Relaxed surfaces of Mn2GeLi2As (P4mm)

Miller indices refer to the conventional cell with roughly a = 4.0 Å, c = 6.4 Å. A slab's termination, or an adsorbate's site, needn't be the most stable one. Unless it was free, the lattice is the bulk crystal's, which may come from another functional.

A (001) slab (2 As, 2 Ge, 4 Li and 4 Mn atoms), relaxed in r2SCAN with the first 4 atoms held:
12
Lattice="3.9143 0 0 0 3.9143 0 0 0 25.671" pbc="T T F"
Ge 0 0 11.13
Li 1.957 1.957 11.861
Li 0 0 13.81
As 1.957 1.957 14.541
Li 0 0 7.267
As 1.957 1.957 7.836
Mn 1.957 0 9.464
Mn 0 1.957 9.464
Mn 1.957 0 16.147
Mn 0 1.957 16.147
Ge 0 0 17.848
Li 1.957 1.957 18.472
